Relaxed structures from a DFT study of CH3NH2 adsorbed on Cu(111)

They can include metastable forms and reference structures, such as a clean host or a free molecule. Learned potentials proposed many of the starting structures, and made any amorphous part.

A slab (CCu64H5N), relaxed in rev-vdW-DF2 with the first 32 atoms held:
71
Lattice="10.2041 0 0 -5.102 8.837 0 0 0 22.5" pbc="T T F"
Cu 1.276 0.736 6
Cu 3.826 0.736 6
Cu 6.378 0.736 6
Cu 8.929 0.736 6
Cu 0 2.946 6
Cu 2.551 2.946 6
Cu 5.102 2.946 6
Cu 7.653 2.946 6
Cu -1.276 5.155 6
Cu 1.275 5.155 6
Cu 3.826 5.155 6
Cu 6.378 5.155 6
Cu -2.551 7.364 6
Cu 0 7.364 6
Cu 2.551 7.364 6
Cu 5.102 7.364 6
Cu 0 0 8.083
Cu 2.551 0 8.083
Cu 5.102 0 8.083
Cu 7.653 0 8.083
Cu -1.276 2.209 8.083
Cu 1.275 2.209 8.083
Cu 3.826 2.209 8.083
Cu 6.378 2.209 8.083
Cu -2.551 4.418 8.083
Cu 0 4.418 8.083
Cu 2.551 4.418 8.083
Cu 5.102 4.418 8.083
Cu -3.827 6.628 8.083
Cu -1.276 6.628 8.083
Cu 1.276 6.628 8.083
Cu 3.826 6.628 8.083
Cu -0.032 1.494 10.141
Cu 2.517 1.496 10.139
Cu -1.305 3.702 10.141
Cu 1.243 3.702 10.148
Cu 3.791 3.7 10.141
Cu 6.343 3.702 10.143
Cu -0.031 5.907 10.141
Cu 2.517 5.909 10.141
Cu 5.068 5.911 10.149
Cu -3.859 8.121 10.149
Cu -1.309 8.12 10.142
Cu 3.795 8.119 10.141
Cu 5.087 1.482 10.18
Cu 7.6 1.482 10.183
Cu -2.584 5.911 10.151
Cu 1.241 8.141 10.179
Cu 1.236 0.762 12.215
Cu 3.759 0.756 12.182
Cu 8.916 0.756 12.186
Cu -0.037 2.97 12.208
Cu 2.511 2.97 12.209
Cu 5.054 2.993 12.188
Cu 7.623 2.995 12.18
Cu -1.313 5.178 12.215
Cu 1.237 5.177 12.211
Cu 3.786 5.177 12.215
Cu 6.337 5.184 12.214
Cu -2.594 7.387 12.216
Cu -0.056 7.366 12.181
Cu 2.529 7.367 12.185
Cu 5.066 7.386 12.213
Cu 6.344 0.762 12.38
N 6.248 0.678 14.484
H 5.268 0.871 14.718
H 1.308 8.531 14.721
H 8.188 1.317 15.017
H 6.958 2.598 14.997
C 7.146 1.552 15.274
H 6.998 1.428 16.358

A slab (CCu64H5N), relaxed in rev-vdW-DF2 with the first 32 atoms held:
71
Lattice="10.2041 0 0 -5.102 8.837 0 0 0 22.5" pbc="T T F"
Cu 1.276 0.736 6
Cu 3.826 0.736 6
Cu 6.378 0.736 6
Cu 8.929 0.736 6
Cu 0 2.946 6
Cu 2.551 2.946 6
Cu 5.102 2.946 6
Cu 7.653 2.946 6
Cu -1.276 5.155 6
Cu 1.275 5.155 6
Cu 3.826 5.155 6
Cu 6.378 5.155 6
Cu -2.551 7.364 6
Cu 0 7.364 6
Cu 2.551 7.364 6
Cu 5.102 7.364 6
Cu 0 0 8.083
Cu 2.551 0 8.083
Cu 5.102 0 8.083
Cu 7.653 0 8.083
Cu -1.276 2.209 8.083
Cu 1.275 2.209 8.083
Cu 3.826 2.209 8.083
Cu 6.378 2.209 8.083
Cu -2.551 4.418 8.083
Cu 0 4.418 8.083
Cu 2.551 4.418 8.083
Cu 5.102 4.418 8.083
Cu -3.827 6.628 8.083
Cu -1.276 6.628 8.083
Cu 1.276 6.628 8.083
Cu 3.826 6.628 8.083
Cu 5.07 1.494 10.141
Cu 7.619 1.495 10.139
Cu -1.312 3.699 10.139
Cu 1.243 3.7 10.143
Cu 3.797 3.701 10.142
Cu 6.344 3.701 10.149
Cu -2.585 5.907 10.14
Cu -0.033 5.909 10.149
Cu 5.07 5.907 10.143
Cu -1.307 8.119 10.141
Cu 1.243 8.12 10.148
Cu 3.794 8.118 10.143
Cu -0.016 1.481 10.178
Cu 2.498 1.482 10.181
Cu 2.518 5.91 10.152
Cu -3.862 8.142 10.181
Cu 3.813 0.756 12.185
Cu 6.338 0.76 12.214
Cu 8.861 0.754 12.181
Cu -0.05 2.994 12.182
Cu 2.521 2.991 12.186
Cu 5.064 2.968 12.212
Cu 7.612 2.968 12.208
Cu -1.316 5.175 12.213
Cu 1.235 5.18 12.216
Cu 3.788 5.176 12.217
Cu 6.338 5.175 12.21
Cu -2.575 7.363 12.18
Cu -0.034 7.383 12.209
Cu 2.508 7.385 12.216
Cu 5.046 7.366 12.188
Cu 1.24 0.754 12.379
N 1.138 0.832 14.481
H 0.167 0.596 14.712
H 1.256 1.822 14.721
H 3.102 0.276 15.017
H -3.175 7.78 14.993
C -3.032 8.833 15.272
H 1.916 0.112 16.356
